Relaxed surfaces of TiMgGa2 (P4/mmm)

Miller indices refer to the conventional cell with roughly a = 2.9 Å, c = 8.1 Å. A slab's termination, or an adsorbate's site, needn't be the most stable one. Unless it was free, the lattice is the bulk crystal's, which may come from another functional.

A (001) slab with H added as an adsorbate (Ga24HMg12Ti12), relaxed in r2SCAN with the first 27 atoms held:
49
Lattice="2.883 5.7659 0 -5.7659 5.7659 0 0 0 30.7499" pbc="T T F"
Mg 0 0 6.347
Mg -2.883 5.766 6.347
Mg 0 5.766 6.347
Ga -1.441 1.51 8.198
Ga -1.441 4.256 8.198
Ga 1.441 4.256 8.198
Ga -4.324 7.276 8.198
Ga -1.441 7.276 8.198
Ga -1.441 10.022 8.198
Ti 0 0 10.09
Ti -2.883 2.883 10.109
Ti 0 2.883 10.109
Ti -2.883 5.766 10.09
Ti 0 5.766 10.09
Ti -2.883 8.649 10.109
Ga -4.324 4.328 12.004
Ga -1.441 4.328 12.004
Ga 1.441 4.328 12.004
Ga -4.324 7.204 12.004
Ga -1.441 7.204 12.004
Ga 1.441 7.204 12.004
Mg 0 0 14.125
Mg -2.883 2.883 14.125
Mg 0 2.883 14.125
Mg -2.883 5.766 14.125
Mg 0 5.766 14.125
Mg -2.883 8.649 14.125
Ga -4.291 4.306 16.235
Ga -1.458 4.327 16.249
Ga 1.426 4.327 16.217
Ga -4.309 7.205 16.217
Ga -1.424 7.205 16.249
Ga 1.408 7.226 16.235
Ti 0 0 18.053
Ti -0.009 2.889 18.085
Ti -2.887 5.758 18.145
Ti 0.004 5.773 18.145
Ti -2.874 8.643 18.085
Ti -2.883 2.883 18.219
Ga 1.464 4.363 19.966
Ga -4.347 7.168 19.966
Ga -4.396 4.418 20.064
Ga -1.387 4.404 20.082
Ga -1.496 7.128 20.082
Ga 1.513 7.114 20.064
Mg -2.883 2.883 21.815
Mg 0.028 2.888 21.978
Mg -2.911 8.644 21.978
H 1.441 2.883 23.186

A (001) slab with H added as an adsorbate (Ga24HMg12Ti12), relaxed in r2SCAN with the first 27 atoms held:
49
Lattice="2.883 5.7659 0 -5.7659 5.7659 0 0 0 30.7499" pbc="T T F"
Mg 0 0 6.347
Mg -2.883 5.766 6.347
Mg 0 5.766 6.347
Ga -1.441 1.51 8.198
Ga -1.441 4.256 8.198
Ga 1.441 4.256 8.198
Ga -4.324 7.276 8.198
Ga -1.441 7.276 8.198
Ga -1.441 10.022 8.198
Ti 0 0 10.09
Ti -2.883 2.883 10.109
Ti 0 2.883 10.109
Ti -2.883 5.766 10.09
Ti 0 5.766 10.09
Ti -2.883 8.649 10.109
Ga -4.324 4.328 12.004
Ga -1.441 4.328 12.004
Ga 1.441 4.328 12.004
Ga -4.324 7.204 12.004
Ga -1.441 7.204 12.004
Ga 1.441 7.204 12.004
Mg 0 0 14.125
Mg -2.883 2.883 14.125
Mg 0 2.883 14.125
Mg -2.883 5.766 14.125
Mg 0 5.766 14.125
Mg -2.883 8.649 14.125
Ga -1.419 1.452 16.246
Ga -1.419 4.301 16.232
Ga -1.444 7.23 16.228
Ga -1.463 10.079 16.241
Ga 1.441 4.297 16.251
Ga -4.346 7.234 16.251
Ti -2.875 2.875 18.117
Ti -2.871 5.781 18.08
Ti -0.002 5.756 18.116
Ti 0.005 2.884 18.214
Ti 2.87 5.754 18.154
Ti -2.898 8.644 18.19
Ga -4.263 4.363 19.965
Ga -1.512 4.417 20.008
Ga -4.316 7.077 19.986
Ga 1.403 7.141 20.033
Ga -1.414 7.152 20.01
Ga 1.445 4.442 20.089
H -4.32 7.307 21.705
Mg -0.012 2.974 21.845
Mg 0.006 8.599 21.931
Mg -2.863 8.723 21.859

A (001) slab with OH added as an adsorbate (Ga24HMg12OTi12), relaxed in r2SCAN with the first 27 atoms held:
50
Lattice="2.883 5.7659 0 -5.7659 5.7659 0 0 0 30.7499" pbc="T T F"
Mg 0 0 6.347
Mg -2.883 5.766 6.347
Mg 0 5.766 6.347
Ga -1.441 1.51 8.198
Ga -1.441 4.256 8.198
Ga 1.441 4.256 8.198
Ga -4.324 7.276 8.198
Ga -1.441 7.276 8.198
Ga -1.441 10.022 8.198
Ti 0 0 10.09
Ti -2.883 2.883 10.109
Ti 0 2.883 10.109
Ti -2.883 5.766 10.09
Ti 0 5.766 10.09
Ti -2.883 8.649 10.109
Ga -4.324 4.328 12.004
Ga -1.441 4.328 12.004
Ga 1.441 4.328 12.004
Ga -4.324 7.204 12.004
Ga -1.441 7.204 12.004
Ga 1.441 7.204 12.004
Mg 0 0 14.125
Mg -2.883 2.883 14.125
Mg 0 2.883 14.125
Mg -2.883 5.766 14.125
Mg 0 5.766 14.125
Mg -2.883 8.649 14.125
Ga -4.282 4.322 16.236
Ga 1.425 4.347 16.217
Ga -4.311 7.186 16.215
Ga -1.413 7.194 16.249
Ga 1.4 7.208 16.237
Ga -1.466 4.338 16.25
Ti -0.012 2.881 18.052
Ti -5.765 5.764 18.086
Ti -2.872 8.652 18.05
Ti -2.886 5.776 18.158
Ti 0.005 5.757 18.169
Ti 0 8.647 18.234
Ga 1.46 4.309 19.991
Ga -4.341 7.226 19.967
Ga -4.393 4.413 20.068
Ga -1.386 4.391 20.082
Ga -1.509 7.14 20.084
Ga 1.522 7.121 20.074
Mg 0 8.64 21.804
Mg 0.001 2.893 22.038
Mg -2.882 8.662 22.034
O -4.322 8.637 23.331
H -4.322 8.403 24.258
